Relaxed structures: P63/mmc Sr(10-11) on P63/mmc PtSn(10-10)

4 cells of Sr(10-11) on 6 of PtSn(10-10), with [11-2-3] along [1-210]; the film is strained by +0.2% and −1.4% in the plane and +0.3% along its normal. The learned potential PET-MAD placed the film on the substrate, for up to three pairs of terminations. DFT then relaxed up to 6 Å on each side of the interface, with the rest of the substrate held and the rest of the film rigid, and the same atoms of each slab alone.

The strained slab of P63/mmc Sr(10-11) alone (Sr32), relaxed in r2SCAN+rVV10:
32
Lattice="-8.2561 0 0 -4.1281 -16.3988 0 0 0 24" pbc="T T F"
Sr -8.901 -13.244 6.901
Sr -9.924 -9.145 6.896
Sr -2.71 -5.045 6.896
Sr -3.741 -0.944 6.897
Sr -12.021 -16.227 7.333
Sr -4.795 -12.126 7.334
Sr -5.819 -8.026 7.336
Sr -6.859 -3.928 7.332
Sr -6.65 -14.819 10.111
Sr -7.681 -10.718 10.113
Sr -8.714 -6.62 10.11
Sr -1.49 -2.519 10.111
Sr -10.803 -13.715 10.584
Sr -3.574 -9.614 10.582
Sr -4.609 -5.514 10.582
Sr -5.641 -1.415 10.582
Sr -5.45 -12.312 13.411
Sr -6.482 -8.212 13.411
Sr -7.514 -4.112 13.411
Sr -0.29 -0.012 13.411
Sr -8.561 -15.296 13.897
Sr -9.593 -11.196 13.897
Sr -2.369 -7.096 13.897
Sr -3.401 -2.997 13.897
Sr -11.452 -13.908 16.656
Sr -4.228 -9.808 16.656
Sr -5.26 -5.708 16.656
Sr -6.292 -1.608 16.656
Sr -7.349 -12.774 17.104
Sr -8.381 -8.675 17.104
Sr -1.157 -4.575 17.104
Sr -2.189 -0.475 17.104
